Relaxed structures from a DFT study of Zr(NMe2)4 adsorbed on amorphous Al2O3 with 7.2 OH per nm²

They can include metastable forms and reference structures, such as a clean host or a free molecule. Learned potentials proposed many of the starting structures, and made any amorphous part.

A slab (Al72C8H52N4O122Zr), relaxed in r2SCAN+rVV10 with the first 104 atoms held:
259
Lattice="14.9465 0 0 -0.4733 14.8365 0 0 0 36" pbc="T T F"
H 10.179 3.767 5
H 2.469 11.185 5
H 1.038 0.044 5.199
H 8.275 7.462 5.199
H 3.041 3.541 5.731
H 10.277 10.959 5.731
O 0.355 0.411 5.761
O 10.582 3.503 5.829
O 7.592 7.829 5.761
O 2.872 10.921 5.829
H 12.92 3.476 6.071
H 5.21 10.895 6.071
O 3.419 3.941 6.52
O 10.655 11.36 6.52
H 5.532 0.909 6.611
H 12.769 8.327 6.611
O 12.959 4.206 6.703
H 6.51 6.627 6.696
O 5.249 11.624 6.703
H 13.746 14.045 6.696
O 0.907 3.279 6.923
O 9.609 5.759 6.856
O 8.144 10.697 6.923
O 1.899 13.177 6.856
O 2.869 1.349 7.008
O 5.553 1.782 7.013
O 10.105 8.767 7.008
O 12.79 9.2 7.013
O 9.796 0.95 7.106
Al 0.861 1.464 7.097
Al 9.611 2.621 7.104
O 7.967 3.343 7.13
Al 11.228 4.802 7.081
O 2.086 8.368 7.106
Al 8.097 8.883 7.097
Al 1.901 10.039 7.104
O 0.257 10.761 7.13
Al 3.518 12.22 7.081
O 6.423 5.827 7.281
O 13.659 13.245 7.281
Al 8.091 5.105 7.485
Al 0.382 12.523 7.485
Al 4.02 2.601 7.626
O 11.853 6.381 7.639
Al 11.257 10.019 7.626
O 4.143 13.8 7.639
O 14.057 1.818 7.656
O 6.348 9.236 7.656
Al 2.06 4.405 7.78
Al 10.14 7.227 7.85
Al 9.296 11.824 7.78
Al 2.43 14.646 7.85
Al 14.329 3.701 7.858
Al 6.62 11.12 7.858
O 3.364 5.818 8.201
O 10.601 13.236 8.201
Al 6.812 2.434 8.336
O 10.482 3.667 8.326
Al 14.049 9.853 8.336
O 2.772 11.086 8.326
Al 10.332 0.011 8.432
O 1.192 0.202 8.424
Al 2.622 7.429 8.432
O 8.428 7.62 8.424
O 5.396 3.583 8.509
O 0.506 5.039 8.528
Al 5.085 5.312 8.5
O 12.633 11.001 8.509
O 7.743 12.458 8.528
Al 12.322 12.73 8.5
O 2.82 3.28 8.972
O 10.057 10.698 8.972
Al 12.64 7.015 9.114
Al 4.93 14.433 9.114
O 6.635 0.832 9.174
Al 13.199 1.683 9.16
O 8.344 5.219 9.245
O 13.872 8.251 9.174
Al 5.489 9.102 9.16
O 0.634 12.637 9.245
O 11.574 0.961 9.329
O 3.864 8.38 9.329
O 13.266 3.426 9.36
O 5.556 10.844 9.36
O 3.74 0.205 9.503
O 10.977 7.623 9.503
O 8.234 2.634 9.619
O 0.524 10.053 9.619
Al 7.493 6.851 9.739
O 1.411 7.275 9.674
Al -0.216 14.27 9.739
O 8.648 14.694 9.674
Al 9.451 3.925 9.782
Al 1.741 11.344 9.782
O 5.783 6.028 9.955
O 13.02 13.446 9.955
O 13.334 5.786 10.122
O 5.624 13.205 10.122
Al 0.323 5.853 10.183
Al 7.559 13.271 10.183
O 14.385 0.993 10.252
O 6.675 8.411 10.252
Al 7.978 1.094 10.604
Al 0.268 8.512 10.604
Al 2.657 3.532 10.642
Al 9.888 10.976 10.642
Al 12.509 4.327 10.7
Al 4.813 11.74 10.721
O 3.008 11.908 10.942
O 10.703 4.46 10.957
Al 2.928 0.381 11.084
Al 11.045 0.921 11.083
Al 10.178 7.831 11.086
Al 3.339 8.343 11.074
O 1.121 4.365 11.186
O 8.622 6.926 11.211
O 8.354 11.804 11.199
O 0.893 14.354 11.22
O 3.998 4.327 11.494
O 11.237 11.764 11.493
O 9.544 1.703 11.568
O 2.842 2.071 11.572
O 0.145 6.92 11.622
O 1.844 9.124 11.561
O 4.653 9.468 11.64
O 10.056 9.52 11.573
O 7.386 14.34 11.618
O 6.596 1.689 11.737
O 12.359 2.051 11.663
Al 5.18 5.742 11.682
Al 12.419 13.175 11.689
O 13.881 9.123 11.772
Al 13.95 1.245 11.896
Al 6.236 8.656 11.901
O 3.722 6.916 12.044
O 10.954 14.343 12.068
O 11.386 7.208 12.177
O 3.617 14.526 12.217
O 6.63 4.751 12.325
O 13.891 12.201 12.331
O 12.695 4.529 12.514
O 6.231 7.058 12.526
O 5.028 11.946 12.533
O 13.457 14.493 12.533
Al 5.409 0.744 12.747
Al 7.814 6.276 12.702
Al 0.099 13.713 12.726
Al 6.625 3.086 12.823
Al 10.827 4.847 12.813
Al 12.663 8.221 12.778
Al 13.899 10.541 12.835
Al 3.23 12.403 12.812
Al 0.67 3.859 12.866
Al 7.888 11.29 12.88
O 14.489 2.509 12.972
Al 3.668 3.43 13.037
O 6.778 9.927 12.966
Al 10.908 10.857 13.033
Al 9.47 2.042 13.313
O 9.098 5.147 13.341
Al 0.343 6.901 13.328
Al 1.793 9.514 13.297
Al 7.557 14.279 13.32
Al 4.838 10.266 13.41
O 1.457 12.646 13.352
O 5.035 2.415 13.502
Al 12.553 2.793 13.47
O 10.79 3.16 13.543
O 12.303 9.886 13.498
O 3.093 10.652 13.509
H 8.671 4.239 13.651
H 1.069 11.743 13.665
O 8.058 2.911 13.789
O 2.046 3.136 13.763
O 0.104 5.22 13.802
O 0.383 10.369 13.791
O 9.288 10.559 13.766
O 9.49 0.323 13.876
O 3.968 5.078 13.892
Al 3.508 6.992 13.907
O 13.622 7.23 13.921
O 8.56 7.453 13.914
O 1.798 7.774 13.872
O 11.214 12.505 13.901
O 7.345 12.621 13.871
Al 10.732 14.395 13.942
O 5.924 14.682 13.891
O 1.263 0.046 13.971
Al 13.159 5.45 14.085
O 4.597 8.536 14.116
O 12.314 1.099 14.189
O 11.378 5.755 14.332
O 3.709 13.179 14.45
Al 5.522 12.958 14.514
Al 1.502 1.662 14.628
Al 8.767 9.063 14.596
O 13.108 3.809 14.942
H 4.021 5.042 14.864
Al 9.861 6.524 14.859
H 11.307 12.434 14.867
Al 2.147 13.962 14.865
H 12.813 0.926 14.996
H 5.008 8.385 14.977
O 5.375 11.069 15.052
O 3.032 0.937 15.317
O 10.257 8.313 15.34
H 6.239 10.618 15.28
H 13.908 3.421 15.354
H 3.883 1.356 15.455
O 3.636 6.679 15.664
O 7.553 9.639 15.698
O 10.796 14.055 15.693
O 0.311 2.207 15.774
H 3.135 9.668 15.783
H 10.893 8.637 15.977
H 1.442 10.128 16.039
H 6.681 0.583 16.266
O 9.175 5.881 16.295
H 3.091 7.193 16.258
O 1.497 13.31 16.313
H 10.467 14.707 16.31
N 5.868 13.323 16.396
H 7.989 13.638 16.381
H 9.306 4.964 16.529
H 7.309 9.189 16.508
C 2.378 9.851 16.546
H 7.505 11.963 16.547
H 0.271 1.784 16.632
H 1.893 12.488 16.634
H 5.018 0.103 16.656
C 7.232 12.983 16.833
C 5.595 14.699 16.82
H 2.182 8.902 17.075
N 2.813 10.873 17.479
Zr 4.767 11.587 17.472
H 5.927 7.92 17.897
H 4.312 8.639 17.88
H 7.321 13.095 17.924
H 5.8 14.817 17.889
N 5.871 10.02 18.222
H 0.853 11.257 18.192
H 3.079 13.872 18.191
C 5.291 8.691 18.358
H 7.871 9.329 18.442
C 1.847 10.975 18.564
H 7.631 11.049 18.773
C 7.17 10.066 18.865
H 1.742 10.007 19.077
C 3.609 13.806 19.148
N 4.561 12.708 19.165
H 2.16 11.712 19.298
H 4.091 14.774 19.342
H 5.166 8.415 19.414
H 7.087 9.829 19.936
H 2.843 13.668 19.925
H 5.878 11.741 20.481
C 5.181 12.577 20.464
H 5.729 13.489 20.744
H 4.427 12.405 21.246

A slab (Al72C8H52N4O122Zr), relaxed in r2SCAN+rVV10 with the first 104 atoms held:
259
Lattice="14.9465 0 0 -0.4733 14.8365 0 0 0 36" pbc="T T F"
H 10.179 3.767 5
H 2.469 11.185 5
H 1.038 0.044 5.199
H 8.275 7.462 5.199
H 3.041 3.541 5.731
H 10.277 10.959 5.731
O 0.355 0.411 5.761
O 10.582 3.503 5.829
O 7.592 7.829 5.761
O 2.872 10.921 5.829
H 12.92 3.476 6.071
H 5.21 10.895 6.071
O 3.419 3.941 6.52
O 10.655 11.36 6.52
H 5.532 0.909 6.611
H 12.769 8.327 6.611
O 12.959 4.206 6.703
H 6.51 6.627 6.696
O 5.249 11.624 6.703
H 13.746 14.045 6.696
O 0.907 3.279 6.923
O 9.609 5.759 6.856
O 8.144 10.697 6.923
O 1.899 13.177 6.856
O 2.869 1.349 7.008
O 5.553 1.782 7.013
O 10.105 8.767 7.008
O 12.79 9.2 7.013
O 9.796 0.95 7.106
Al 0.861 1.464 7.097
Al 9.611 2.621 7.104
O 7.967 3.343 7.13
Al 11.228 4.802 7.081
O 2.086 8.368 7.106
Al 8.097 8.883 7.097
Al 1.901 10.039 7.104
O 0.257 10.761 7.13
Al 3.518 12.22 7.081
O 6.423 5.827 7.281
O 13.659 13.245 7.281
Al 8.091 5.105 7.485
Al 0.382 12.523 7.485
Al 4.02 2.601 7.626
O 11.853 6.381 7.639
Al 11.257 10.019 7.626
O 4.143 13.8 7.639
O 14.057 1.818 7.656
O 6.348 9.236 7.656
Al 2.06 4.405 7.78
Al 10.14 7.227 7.85
Al 9.296 11.824 7.78
Al 2.43 14.646 7.85
Al 14.329 3.701 7.858
Al 6.62 11.12 7.858
O 3.364 5.818 8.201
O 10.601 13.236 8.201
Al 6.812 2.434 8.336
O 10.482 3.667 8.326
Al 14.049 9.853 8.336
O 2.772 11.086 8.326
Al 10.332 0.011 8.432
O 1.192 0.202 8.424
Al 2.622 7.429 8.432
O 8.428 7.62 8.424
O 5.396 3.583 8.509
O 0.506 5.039 8.528
Al 5.085 5.312 8.5
O 12.633 11.001 8.509
O 7.743 12.458 8.528
Al 12.322 12.73 8.5
O 2.82 3.28 8.972
O 10.057 10.698 8.972
Al 12.64 7.015 9.114
Al 4.93 14.433 9.114
O 6.635 0.832 9.174
Al 13.199 1.683 9.16
O 8.344 5.219 9.245
O 13.872 8.251 9.174
Al 5.489 9.102 9.16
O 0.634 12.637 9.245
O 11.574 0.961 9.329
O 3.864 8.38 9.329
O 13.266 3.426 9.36
O 5.556 10.844 9.36
O 3.74 0.205 9.503
O 10.977 7.623 9.503
O 8.234 2.634 9.619
O 0.524 10.053 9.619
Al 7.493 6.851 9.739
O 1.411 7.275 9.674
Al -0.216 14.27 9.739
O 8.648 14.694 9.674
Al 9.451 3.925 9.782
Al 1.741 11.344 9.782
O 5.783 6.028 9.955
O 13.02 13.446 9.955
O 13.334 5.786 10.122
O 5.624 13.205 10.122
Al 0.323 5.853 10.183
Al 7.559 13.271 10.183
O 14.385 0.993 10.252
O 6.675 8.411 10.252
Al 7.978 1.094 10.604
Al 0.268 8.512 10.604
Al 2.665 3.556 10.643
Al 12.51 4.338 10.697
Al 9.863 10.908 10.661
Al 4.814 11.747 10.697
O 10.703 4.449 10.968
O 3.008 11.877 10.957
Al 2.945 0.415 11.086
Al 11.034 0.93 11.061
Al 10.108 7.819 11.061
Al 3.371 8.348 11.094
O 1.118 4.367 11.191
O 8.605 6.829 11.206
O 8.371 11.861 11.179
O 0.91 14.371 11.224
O 9.6 9.416 11.441
O 4.002 4.349 11.507
O 11.243 11.652 11.51
O 9.545 1.73 11.553
O 2.833 2.103 11.58
O 0.147 6.922 11.618
O 1.863 9.123 11.572
O 7.349 14.355 11.603
O 12.36 2.005 11.716
Al 5.193 5.763 11.689
O 4.699 9.453 11.691
O 6.632 1.704 11.775
O 13.902 9.129 11.795
Al 12.391 13.152 11.767
Al 13.968 1.229 11.892
Al 6.321 8.672 11.903
O 10.93 14.346 11.999
O 3.73 6.924 12.074
O 11.351 7.338 12.188
O 3.662 14.605 12.193
O 13.953 12.205 12.285
O 6.632 4.77 12.353
O 12.695 4.503 12.503
O 6.242 7.08 12.54
O 5.025 11.943 12.507
O 13.465 14.498 12.563
Al 7.819 6.276 12.72
Al 0.112 13.714 12.717
Al 5.428 0.782 12.784
Al 6.643 3.11 12.844
Al 10.821 4.789 12.825
Al 12.648 8.28 12.813
Al 13.942 10.561 12.82
Al 7.994 11.266 12.83
Al 3.163 12.289 12.806
Al 0.67 3.839 12.868
O 14.488 2.486 12.986
Al 3.675 3.438 13.046
O 6.851 9.932 12.985
Al 11.072 11.151 13.231
Al 9.47 2.038 13.3
Al 0.327 6.893 13.321
Al 1.8 9.482 13.314
Al 7.578 14.292 13.291
O 9.105 5.148 13.386
O 1.442 12.614 13.362
O 5.059 2.449 13.512
Al 12.556 2.724 13.493
O 12.353 9.965 13.539
Al 4.877 10.2 13.462
O 3.118 10.602 13.541
O 10.799 3.133 13.568
H 8.674 4.238 13.702
H 1.031 11.7 13.677
O 9.495 0.322 13.812
O 8.074 2.919 13.815
O 2.053 3.137 13.776
O 0.094 5.209 13.793
O 0.409 10.377 13.816
O 9.43 10.656 13.763
O 7.394 12.617 13.8
O 11.533 12.733 13.811
O 3.955 5.087 13.926
Al 3.503 6.981 13.935
O 13.61 7.229 13.915
O 8.588 7.484 13.906
O 1.781 7.756 13.885
Al 10.768 14.365 13.868
O 5.931 14.627 13.916
O 1.307 0.03 13.99
Al 13.161 5.432 14.054
Al 5.496 12.839 14.085
O 4.599 8.514 14.2
O 12.242 1.034 14.334
O 11.393 5.732 14.299
O 3.732 13.161 14.341
Al 8.885 9.109 14.543
Al 1.552 1.653 14.645
Al 9.895 6.542 14.819
Al 2.22 13.956 14.841
O 13.12 3.779 14.937
H 3.98 5.036 14.898
O 5.457 11.197 14.947
H 4.779 8.439 15.146
O 10.388 8.32 15.231
O 3.101 0.913 15.276
H 12.243 1.136 15.318
H 13.948 3.414 15.315
H 6.293 10.827 15.301
H 11.992 12.511 15.553
H 9.563 13.341 15.647
O 3.568 6.708 15.71
H 14.324 11.973 15.743
O 10.274 13.994 15.671
O 0.417 2.247 15.817
O 7.791 9.707 15.766
H 13.919 13.7 15.771
H 3.781 1.249 15.859
H 11.005 8.618 15.898
H 2.868 7.075 16.25
H 10.976 2.986 16.3
O 9.267 5.963 16.312
H 12.663 10.358 16.341
C 13.824 12.759 16.319
O 1.684 13.284 16.338
H 9.93 1.555 16.356
H 7.523 9.078 16.44
H 0.098 1.661 16.504
H 9.33 5.037 16.542
N 12.395 12.455 16.504
H 2.114 12.471 16.603
C 10.666 2.134 16.919
H 11.085 10.887 16.994
C 12.161 11.087 16.989
H 8.097 14.486 16.959
N 11.812 1.294 17.273
H 7.515 12.837 17.28
H 14.342 12.869 17.266
H 13.18 2.908 17.383
Zr 11.117 14.069 17.646
C 8 13.719 17.731
H 10.172 2.537 17.816
C 12.8 2.084 17.998
H 12.534 10.971 18.006
H 13.645 1.46 18.305
N 9.291 13.377 18.3
H 7.315 14.107 18.498
H 12.374 2.534 18.908
H 8.655 11.5 19.033
H 13.865 12.211 19.126
N 12.347 13.654 19.254
C 9.136 12.424 19.385
H 11.394 0.294 19.821
H 10.107 12.158 19.806
C 13.42 12.896 19.845
H 8.51 12.828 20.194
H 14.222 13.55 20.217
C 11.761 14.548 20.242
H 12.958 0.448 20.617
H 13.068 12.302 20.702
H 11.346 14 21.101

A slab (Al72C8H52N4O122Zr), relaxed in r2SCAN+rVV10 with the first 104 atoms held:
259
Lattice="14.9465 0 0 -0.4733 14.8365 0 0 0 36" pbc="T T F"
H 10.179 3.767 5
H 2.469 11.185 5
H 1.038 0.044 5.199
H 8.275 7.462 5.199
H 3.041 3.541 5.731
H 10.277 10.959 5.731
O 0.355 0.411 5.761
O 10.582 3.503 5.829
O 7.592 7.829 5.761
O 2.872 10.921 5.829
H 12.92 3.476 6.071
H 5.21 10.895 6.071
O 3.419 3.941 6.52
O 10.655 11.36 6.52
H 5.532 0.909 6.611
H 12.769 8.327 6.611
O 12.959 4.206 6.703
H 6.51 6.627 6.696
O 5.249 11.624 6.703
H 13.746 14.045 6.696
O 0.907 3.279 6.923
O 9.609 5.759 6.856
O 8.144 10.697 6.923
O 1.899 13.177 6.856
O 2.869 1.349 7.008
O 5.553 1.782 7.013
O 10.105 8.767 7.008
O 12.79 9.2 7.013
O 9.796 0.95 7.106
Al 0.861 1.464 7.097
Al 9.611 2.621 7.104
O 7.967 3.343 7.13
Al 11.228 4.802 7.081
O 2.086 8.368 7.106
Al 8.097 8.883 7.097
Al 1.901 10.039 7.104
O 0.257 10.761 7.13
Al 3.518 12.22 7.081
O 6.423 5.827 7.281
O 13.659 13.245 7.281
Al 8.091 5.105 7.485
Al 0.382 12.523 7.485
Al 4.02 2.601 7.626
O 11.853 6.381 7.639
Al 11.257 10.019 7.626
O 4.143 13.8 7.639
O 14.057 1.818 7.656
O 6.348 9.236 7.656
Al 2.06 4.405 7.78
Al 10.14 7.227 7.85
Al 9.296 11.824 7.78
Al 2.43 14.646 7.85
Al 14.329 3.701 7.858
Al 6.62 11.12 7.858
O 3.364 5.818 8.201
O 10.601 13.236 8.201
Al 6.812 2.434 8.336
O 10.482 3.667 8.326
Al 14.049 9.853 8.336
O 2.772 11.086 8.326
Al 10.332 0.011 8.432
O 1.192 0.202 8.424
Al 2.622 7.429 8.432
O 8.428 7.62 8.424
O 5.396 3.583 8.509
O 0.506 5.039 8.528
Al 5.085 5.312 8.5
O 12.633 11.001 8.509
O 7.743 12.458 8.528
Al 12.322 12.73 8.5
O 2.82 3.28 8.972
O 10.057 10.698 8.972
Al 12.64 7.015 9.114
Al 4.93 14.433 9.114
O 6.635 0.832 9.174
Al 13.199 1.683 9.16
O 8.344 5.219 9.245
O 13.872 8.251 9.174
Al 5.489 9.102 9.16
O 0.634 12.637 9.245
O 11.574 0.961 9.329
O 3.864 8.38 9.329
O 13.266 3.426 9.36
O 5.556 10.844 9.36
O 3.74 0.205 9.503
O 10.977 7.623 9.503
O 8.234 2.634 9.619
O 0.524 10.053 9.619
Al 7.493 6.851 9.739
O 1.411 7.275 9.674
Al -0.216 14.27 9.739
O 8.648 14.694 9.674
Al 9.451 3.925 9.782
Al 1.741 11.344 9.782
O 5.783 6.028 9.955
O 13.02 13.446 9.955
O 13.334 5.786 10.122
O 5.624 13.205 10.122
Al 0.323 5.853 10.183
Al 7.559 13.271 10.183
O 14.385 0.993 10.252
O 6.675 8.411 10.252
Al 7.978 1.094 10.604
Al 0.268 8.512 10.604
Al 2.652 3.561 10.644
Al 9.89 10.95 10.64
Al 12.52 4.319 10.714
Al 4.799 11.749 10.699
O 10.71 4.495 10.942
O 2.995 11.877 10.956
Al 2.943 0.417 11.09
Al 11.05 0.926 11.075
Al 10.161 7.801 11.08
Al 3.337 8.339 11.085
O 1.119 4.386 11.209
O 8.602 6.931 11.226
O 8.353 11.784 11.18
O 0.916 14.346 11.209
O 4.005 4.341 11.498
O 11.234 11.741 11.484
O 9.554 1.708 11.563
O 12.363 2.049 11.637
O 2.824 2.108 11.582
O 0.148 6.925 11.616
O 1.836 9.12 11.57
O 10.066 9.488 11.567
O 7.379 14.338 11.621
Al 5.179 5.755 11.686
O 13.827 9.111 11.73
O 4.654 9.464 11.671
Al 12.417 13.158 11.684
O 6.657 1.707 11.783
Al 13.942 1.237 11.902
Al 6.244 8.662 11.898
O 10.96 14.333 12.042
O 3.718 6.921 12.064
O 11.309 7.117 12.234
O 3.685 14.633 12.173
O 6.661 4.786 12.333
O 13.867 12.165 12.323
O 12.739 4.522 12.508
O 6.218 7.072 12.53
O 4.988 11.942 12.513
O 13.469 14.474 12.526
Al 7.803 6.29 12.725
Al 12.654 8.157 12.739
Al 0.107 13.696 12.701
Al 5.431 0.805 12.784
Al 6.664 3.126 12.839
Al 10.952 4.969 12.807
Al 13.862 10.502 12.825
Al 3.116 12.262 12.813
Al 0.647 3.867 12.894
Al 7.904 11.283 12.858
O 14.49 2.499 12.976
Al 3.657 3.424 13.039
O 6.795 9.915 12.982
Al 10.909 10.856 13.031
Al 9.507 2.095 13.302
Al 0.324 6.861 13.319
Al 1.763 9.458 13.317
O 1.386 12.561 13.332
Al 7.582 14.316 13.326
Al 12.559 2.856 13.417
O 9.174 5.246 13.396
O 5.07 2.471 13.498
O 10.803 3.237 13.508
O 12.265 9.825 13.503
Al 4.839 10.207 13.473
O 3.078 10.581 13.544
H 0.962 11.658 13.646
H 8.78 4.316 13.678
O 8.107 2.984 13.791
O 2.038 3.126 13.787
O 0.345 10.319 13.79
O 9.285 10.569 13.751
O 7.338 12.637 13.798
O 1.33 0.033 13.91
O 9.512 0.351 13.86
O 3.949 5.079 13.906
O 0.114 5.208 13.879
Al 3.494 6.973 13.937
O 13.639 7.267 13.885
O 1.782 7.737 13.878
O 11.232 12.493 13.874
Al 10.755 14.412 13.906
O 5.917 14.649 13.923
O 8.473 7.466 13.989
O 12.311 1.123 14.115
Al 5.449 12.868 14.083
O 4.596 8.514 14.184
O 3.668 13.177 14.325
O 11.442 5.766 14.44
Al 13.258 5.545 14.546
Al 1.5 1.638 14.627
Al 8.716 9.104 14.61
Al 9.9 6.602 14.788
H 11.306 12.465 14.847
H 12.771 0.967 14.95
H 3.984 5.018 14.878
O 5.396 11.225 14.94
Al 2.154 13.949 14.863
O 13.038 3.701 15.011
H 4.952 8.382 15.072
H 11.139 8.842 15.237
O 10.289 8.394 15.262
O 3.012 0.895 15.355
H 13.823 3.265 15.412
H 6.198 10.843 15.355
O 10.894 14.059 15.647
O 3.591 6.661 15.697
H 10.708 2.015 15.759
O 0.29 2.134 15.776
O 7.561 9.654 15.784
H 8.95 2.032 16.035
H 3.573 1.191 16.072
H 0.658 6.162 16.335
H 3.053 7.175 16.297
H 14.019 8.038 16.272
O 1.474 13.293 16.294
H 10.457 14.615 16.29
H 9.195 5.076 16.441
O 9.579 5.963 16.387
N 13.483 5.973 16.42
C 9.934 2.11 16.521
H 12.297 7.722 16.474
H 1.597 12.375 16.526
H 0.147 1.597 16.558
H 0.078 4.536 16.718
H 7.569 9.3 16.674
C 13.291 7.386 16.772
C -0.114 5.597 16.877
H 10.009 1.238 17.198
N 10.081 3.341 17.245
Zr 11.615 4.792 17.317
H 12.28 1.72 17.426
H 8.076 3.243 17.929
H 0.013 5.815 17.941
H 13.379 7.532 17.854
H 10.613 7.656 17.868
H 13.831 1.643 18.274
C 12.816 2.07 18.308
C 9.097 3.382 18.32
N 12.861 3.514 18.37
H 9.125 4.336 18.847
C 10.645 7.285 18.891
N 11.178 5.937 18.96
H 9.268 2.58 19.056
H -0.112 3.651 19.128
H 12.331 1.63 19.194
H 9.614 7.319 19.276
C 13.802 3.927 19.39
H 13.767 5.007 19.543
H 11.246 7.981 19.494
C 11.144 5.465 20.331
H 13.577 3.447 20.355
H 11.455 4.424 20.393
H 10.125 5.538 20.74
H 11.794 6.065 20.985
